Relaxed structures from a DFT study of CH3F adsorbed on Si-terminated NbSi2(10-12)

They can include metastable forms and reference structures, such as a clean host or a free molecule. Learned potentials proposed many of the starting structures, and made any amorphous part.

A slab (CFH3Nb27Si60), relaxed in rev-vdW-DF2 with the first 45 atoms held:
92
Lattice="14.3393 0 0 -4.658 10.7008 0 0 0 25" pbc="T T F"
Si 10.837 1.617 6
Si 6.56 2.243 6.037
Si -0.275 5.184 6
Si 9.787 5.81 6.037
Si 2.952 8.751 6
Si -1.325 9.377 6.037
Si 13.782 0.504 6.487
Si 2.67 4.071 6.487
Si 5.897 7.638 6.487
Nb 8.364 0.541 6.881
Si 4.105 1.081 6.863
Nb 11.592 4.108 6.881
Si 7.332 4.648 6.863
Nb 0.479 7.674 6.881
Si 10.559 8.215 6.863
Nb 0.284 2.986 7.313
Nb 3.511 6.553 7.313
Nb 6.738 10.12 7.313
Nb 1.702 0.082 7.744
Nb 4.929 3.648 7.744
Nb 8.156 7.215 7.744
Si 9.119 3.031 7.763
Si -1.993 6.598 7.763
Si 1.234 10.165 7.763
Si 12.238 1.901 8.138
Si 1.126 5.468 8.138
Si 4.353 9.035 8.138
Si 6.803 2.023 8.588
Si 2.526 2.649 8.626
Si 10.03 5.59 8.588
Si 5.753 6.216 8.626
Si -1.082 9.157 8.588
Si 8.981 9.783 8.626
Si 9.748 0.911 9.076
Si -1.364 4.478 9.076
Si 1.863 8.045 9.076
Nb 4.331 0.947 9.47
Si 0.071 1.487 9.451
Nb 7.558 4.514 9.47
Si 3.298 5.054 9.451
Nb 10.785 8.081 9.47
Si 6.525 8.621 9.451
Nb 10.589 3.393 9.901
Nb -0.523 6.96 9.901
Nb 2.704 10.526 9.901
Nb 12.007 0.493 10.311
Si 5.084 3.421 10.322
Nb 0.894 4.06 10.309
Si 8.322 6.993 10.333
Nb 4.118 7.628 10.307
Si -2.802 10.556 10.323
Si 8.221 2.305 10.711
Si 11.441 5.875 10.719
Si 0.335 9.437 10.71
Si 12.833 3.071 11.184
Si 5.941 5.986 11.224
Si 1.724 6.636 11.179
Si 4.949 10.207 11.184
Si 2.726 2.429 11.255
Si 9.178 9.556 11.259
Si 5.71 1.323 11.708
Si 8.93 4.897 11.726
Si -2.18 8.452 11.713
Nb 0.31 1.385 12.032
Nb 3.535 4.948 12.034
Nb 6.754 8.512 12.032
Si 10.46 1.9 12.213
Si -0.646 5.462 12.208
Si 2.577 9.033 12.212
Nb 3.36 0.203 12.406
Nb 6.582 3.767 12.408
Nb 9.803 7.34 12.45
Si 12.262 0.214 12.948
Nb 7.966 0.886 12.866
Si 1.156 3.792 12.946
Nb 11.195 4.449 12.866
Si 4.386 7.351 12.941
Nb 0.083 8.019 12.863
Si 4.206 2.635 13.206
Si 7.357 6.206 13.185
Si -3.662 9.795 13.191
Si 12.796 2.578 13.576
Si 8.923 3.289 13.607
Si 1.702 6.168 13.572
Si -2.169 6.846 13.6
Si 4.905 9.717 13.577
Si 1.037 10.428 13.604
F 9.358 7.213 15.322
H 7.762 8.45 15.642
H 9.39 9.124 16.039
C 8.745 8.236 16.084
H 8.648 7.865 17.112

A slab (CFH3Nb27Si60), relaxed in rev-vdW-DF2 with the first 45 atoms held:
92
Lattice="14.3393 0 0 -4.658 10.7008 0 0 0 25" pbc="T T F"
Si 10.837 1.617 6
Si 6.56 2.243 6.037
Si -0.275 5.184 6
Si 9.787 5.81 6.037
Si 2.952 8.751 6
Si -1.325 9.377 6.037
Si 13.782 0.504 6.487
Si 2.67 4.071 6.487
Si 5.897 7.638 6.487
Nb 8.364 0.541 6.881
Si 4.105 1.081 6.863
Nb 11.592 4.108 6.881
Si 7.332 4.648 6.863
Nb 0.479 7.674 6.881
Si 10.559 8.215 6.863
Nb 0.284 2.986 7.313
Nb 3.511 6.553 7.313
Nb 6.738 10.12 7.313
Nb 1.702 0.082 7.744
Nb 4.929 3.648 7.744
Nb 8.156 7.215 7.744
Si 9.119 3.031 7.763
Si -1.993 6.598 7.763
Si 1.234 10.165 7.763
Si 12.238 1.901 8.138
Si 1.126 5.468 8.138
Si 4.353 9.035 8.138
Si 6.803 2.023 8.588
Si 2.526 2.649 8.626
Si 10.03 5.59 8.588
Si 5.753 6.216 8.626
Si -1.082 9.157 8.588
Si 8.981 9.783 8.626
Si 9.748 0.911 9.076
Si -1.364 4.478 9.076
Si 1.863 8.045 9.076
Nb 4.331 0.947 9.47
Si 0.071 1.487 9.451
Nb 7.558 4.514 9.47
Si 3.298 5.054 9.451
Nb 10.785 8.081 9.47
Si 6.525 8.621 9.451
Nb 10.589 3.393 9.901
Nb -0.523 6.96 9.901
Nb 2.704 10.526 9.901
Nb 12.006 0.496 10.31
Si 5.083 3.425 10.32
Nb 0.892 4.062 10.312
Si 8.312 6.991 10.321
Nb 4.122 7.627 10.309
Si -2.801 10.566 10.32
Si 8.221 2.304 10.709
Si 11.448 5.867 10.735
Si 0.337 9.439 10.708
Si 12.829 3.08 11.193
Si 1.724 6.636 11.18
Si 4.953 10.202 11.181
Si 2.728 2.435 11.255
Si 5.955 6.001 11.255
Si 9.183 9.568 11.25
Si 5.707 1.327 11.71
Si 8.949 4.894 11.715
Si -2.169 8.474 11.686
Nb 0.313 1.385 12.03
Nb 3.539 4.953 12.035
Nb 6.767 8.518 12.035
Si 10.472 1.899 12.216
Si -0.652 5.473 12.232
Si 2.578 9.034 12.212
Nb 3.358 0.209 12.407
Nb 6.583 3.773 12.399
Nb 9.812 7.349 12.408
Si 12.277 0.21 12.946
Nb 7.965 0.88 12.861
Si 1.158 3.797 12.946
Nb 11.2 4.454 12.924
Si 4.386 7.359 12.945
Nb 0.085 8.027 12.864
Si 4.201 2.638 13.209
Si 7.44 6.204 13.204
Si -3.681 9.775 13.203
Si 12.829 2.57 13.576
Si 8.892 3.268 13.573
Si 1.703 6.175 13.575
Si -2.195 6.928 13.582
Si 4.92 9.728 13.574
Si 1.034 10.431 13.604
F 11.252 4.73 15.57
H 10.071 6.348 15.996
H 9.348 4.723 16.315
C 10.255 5.338 16.384
H 10.651 5.364 17.405

A slab (CFH3Nb27Si60), relaxed in rev-vdW-DF2 with the first 45 atoms held:
92
Lattice="14.3393 0 0 -4.658 10.7008 0 0 0 25" pbc="T T F"
Si 10.837 1.617 6
Si 6.56 2.243 6.037
Si -0.275 5.184 6
Si 9.787 5.81 6.037
Si 2.952 8.751 6
Si -1.325 9.377 6.037
Si 13.782 0.504 6.487
Si 2.67 4.071 6.487
Si 5.897 7.638 6.487
Nb 8.364 0.541 6.881
Si 4.105 1.081 6.863
Nb 11.592 4.108 6.881
Si 7.332 4.648 6.863
Nb 0.479 7.674 6.881
Si 10.559 8.215 6.863
Nb 0.284 2.986 7.313
Nb 3.511 6.553 7.313
Nb 6.738 10.12 7.313
Nb 1.702 0.082 7.744
Nb 4.929 3.648 7.744
Nb 8.156 7.215 7.744
Si 9.119 3.031 7.763
Si -1.993 6.598 7.763
Si 1.234 10.165 7.763
Si 12.238 1.901 8.138
Si 1.126 5.468 8.138
Si 4.353 9.035 8.138
Si 6.803 2.023 8.588
Si 2.526 2.649 8.626
Si 10.03 5.59 8.588
Si 5.753 6.216 8.626
Si -1.082 9.157 8.588
Si 8.981 9.783 8.626
Si 9.748 0.911 9.076
Si -1.364 4.478 9.076
Si 1.863 8.045 9.076
Nb 4.331 0.947 9.47
Si 0.071 1.487 9.451
Nb 7.558 4.514 9.47
Si 3.298 5.054 9.451
Nb 10.785 8.081 9.47
Si 6.525 8.621 9.451
Nb 10.589 3.393 9.901
Nb -0.523 6.96 9.901
Nb 2.704 10.526 9.901
Nb 12.006 0.493 10.309
Si 5.095 3.426 10.333
Nb 0.891 4.062 10.307
Si 8.31 6.989 10.323
Nb 4.122 7.627 10.312
Si -2.801 10.555 10.322
Si 8.214 2.308 10.719
Si 11.447 5.87 10.71
Si 0.336 9.438 10.711
Si 2.714 2.42 11.226
Si 12.836 3.069 11.179
Si 1.722 6.64 11.184
Si 4.948 10.205 11.184
Si 5.951 5.99 11.26
Si 9.18 9.564 11.256
Si 5.703 1.33 11.725
Si 8.932 4.885 11.714
Si -2.175 8.457 11.708
Nb 0.308 1.382 12.034
Nb 3.528 4.946 12.032
Nb 6.764 8.52 12.033
Si 10.466 1.895 12.208
Si -0.65 5.466 12.212
Si 2.575 9.033 12.213
Nb 3.355 0.2 12.408
Nb 6.577 3.773 12.448
Nb 9.814 7.337 12.406
Si 12.27 0.225 12.946
Nb 7.968 0.881 12.866
Si 1.158 3.785 12.941
Nb 11.196 4.452 12.863
Si 4.378 7.349 12.948
Nb 0.08 8.02 12.866
Si 4.134 2.64 13.185
Si 7.449 6.228 13.191
Si -3.679 9.77 13.206
Si 12.815 2.602 13.572
Si 8.943 3.28 13.6
Si 1.678 6.152 13.576
Si -2.191 6.862 13.604
Si 4.913 9.714 13.576
Si 1.037 10.424 13.607
F 6.149 3.652 15.338
H 4.522 4.842 15.676
H 6.134 5.574 16.022
C 5.521 4.666 16.098
H 5.458 4.312 17.134

A slab (CFH3Nb27Si60), relaxed in rev-vdW-DF2 with the first 45 atoms held:
92
Lattice="14.3393 0 0 -4.658 10.7008 0 0 0 25" pbc="T T F"
Si 10.837 1.617 6
Si 6.56 2.243 6.037
Si -0.275 5.184 6
Si 9.787 5.81 6.037
Si 2.952 8.751 6
Si -1.325 9.377 6.037
Si 13.782 0.504 6.487
Si 2.67 4.071 6.487
Si 5.897 7.638 6.487
Nb 8.364 0.541 6.881
Si 4.105 1.081 6.863
Nb 11.592 4.108 6.881
Si 7.332 4.648 6.863
Nb 0.479 7.674 6.881
Si 10.559 8.215 6.863
Nb 0.284 2.986 7.313
Nb 3.511 6.553 7.313
Nb 6.738 10.12 7.313
Nb 1.702 0.082 7.744
Nb 4.929 3.648 7.744
Nb 8.156 7.215 7.744
Si 9.119 3.031 7.763
Si -1.993 6.598 7.763
Si 1.234 10.165 7.763
Si 12.238 1.901 8.138
Si 1.126 5.468 8.138
Si 4.353 9.035 8.138
Si 6.803 2.023 8.588
Si 2.526 2.649 8.626
Si 10.03 5.59 8.588
Si 5.753 6.216 8.626
Si -1.082 9.157 8.588
Si 8.981 9.783 8.626
Si 9.748 0.911 9.076
Si -1.364 4.478 9.076
Si 1.863 8.045 9.076
Nb 4.331 0.947 9.47
Si 0.071 1.487 9.451
Nb 7.558 4.514 9.47
Si 3.298 5.054 9.451
Nb 10.785 8.081 9.47
Si 6.525 8.621 9.451
Nb 10.589 3.393 9.901
Nb -0.523 6.96 9.901
Nb 2.704 10.526 9.901
Nb 12.004 0.495 10.312
Si 5.085 3.424 10.321
Nb 0.895 4.061 10.309
Si 8.311 6.999 10.32
Nb 4.121 7.63 10.31
Si -2.802 10.559 10.32
Si 8.222 2.3 10.735
Si 11.45 5.872 10.708
Si 0.336 9.438 10.709
Si 12.836 3.069 11.18
Si 5.956 6.001 11.25
Si 1.726 6.635 11.18
Si 4.944 10.213 11.192
Si 2.728 2.434 11.255
Si 9.183 9.568 11.254
Si 5.722 1.327 11.715
Si 8.944 4.907 11.686
Si -2.178 8.461 11.71
Nb 0.312 1.386 12.035
Nb 3.54 4.951 12.035
Nb 6.767 8.519 12.03
Si 10.46 1.906 12.232
Si -0.648 5.467 12.211
Si 2.587 9.032 12.216
Nb 3.356 0.206 12.399
Nb 6.585 3.783 12.408
Nb 9.812 7.343 12.406
Si 12.271 0.231 12.946
Nb 7.973 0.887 12.924
Si 1.159 3.791 12.945
Nb 11.198 4.46 12.864
Si 4.393 7.344 12.946
Nb 0.08 8.014 12.861
Si 4.212 2.637 13.204
Si 7.431 6.208 13.203
Si -3.684 9.772 13.209
Si 12.817 2.609 13.575
Si 8.917 3.362 13.581
Si 1.693 6.161 13.574
Si -2.193 6.864 13.604
Si 4.945 9.705 13.575
Si 1.007 10.401 13.573
F 8.018 1.16 15.566
H 6.912 2.823 16.015
H 6.092 1.23 16.25
C 7.028 1.791 16.371
H 7.392 1.758 17.404

A slab (CFH3Nb27Si60), relaxed in rev-vdW-DF2 with the first 45 atoms held:
92
Lattice="14.3393 0 0 -4.658 10.7008 0 0 0 25" pbc="T T F"
Si 10.837 1.617 6
Si 6.56 2.243 6.037
Si -0.275 5.184 6
Si 9.787 5.81 6.037
Si 2.952 8.751 6
Si -1.325 9.377 6.037
Si 13.782 0.504 6.487
Si 2.67 4.071 6.487
Si 5.897 7.638 6.487
Nb 8.364 0.541 6.881
Si 4.105 1.081 6.863
Nb 11.592 4.108 6.881
Si 7.332 4.648 6.863
Nb 0.479 7.674 6.881
Si 10.559 8.215 6.863
Nb 0.284 2.986 7.313
Nb 3.511 6.553 7.313
Nb 6.738 10.12 7.313
Nb 1.702 0.082 7.744
Nb 4.929 3.648 7.744
Nb 8.156 7.215 7.744
Si 9.119 3.031 7.763
Si -1.993 6.598 7.763
Si 1.234 10.165 7.763
Si 12.238 1.901 8.138
Si 1.126 5.468 8.138
Si 4.353 9.035 8.138
Si 6.803 2.023 8.588
Si 2.526 2.649 8.626
Si 10.03 5.59 8.588
Si 5.753 6.216 8.626
Si -1.082 9.157 8.588
Si 8.981 9.783 8.626
Si 9.748 0.911 9.076
Si -1.364 4.478 9.076
Si 1.863 8.045 9.076
Nb 4.331 0.947 9.47
Si 0.071 1.487 9.451
Nb 7.558 4.514 9.47
Si 3.298 5.054 9.451
Nb 10.785 8.081 9.47
Si 6.525 8.621 9.451
Nb 10.589 3.393 9.901
Nb -0.523 6.96 9.901
Nb 2.704 10.526 9.901
Nb 12.006 0.494 10.309
Si 5.084 3.432 10.319
Nb 0.893 4.063 10.31
Si 8.31 6.991 10.32
Nb 4.119 7.63 10.313
Si -2.8 10.558 10.321
Si 8.223 2.306 10.708
Si 11.448 5.872 10.71
Si 0.336 9.433 10.736
Si 2.728 2.433 11.248
Si 12.838 3.068 11.181
Si 1.717 6.649 11.194
Si 4.95 10.203 11.18
Si 5.956 6.002 11.254
Si 9.181 9.566 11.254
Si 5.717 1.341 11.684
Si 8.934 4.894 11.71
Si -2.162 8.46 11.716
Nb 0.312 1.383 12.035
Nb 3.541 4.951 12.028
Nb 6.766 8.52 12.035
Si 10.463 1.9 12.211
Si -0.643 5.466 12.216
Si 2.575 9.039 12.234
Nb 3.356 0.216 12.409
Nb 6.585 3.776 12.406
Nb 9.81 7.339 12.4
Si 12.271 0.223 12.945
Nb 7.97 0.894 12.863
Si 1.165 3.768 12.945
Nb 11.193 4.447 12.862
Si 4.388 7.361 12.948
Nb 0.088 8.02 12.926
Si 4.203 2.643 13.202
Si 7.427 6.205 13.209
Si -3.675 9.77 13.202
Si 12.802 2.591 13.575
Si 8.919 3.297 13.605
Si 1.701 6.116 13.568
Si -2.221 6.839 13.578
Si 4.929 9.741 13.574
Si 1.027 10.498 13.578
F 0.001 8.27 15.568
H 1.735 9.185 16.163
H 1.658 7.392 16.38
C 1.105 8.336 16.463
H 0.692 8.478 17.468
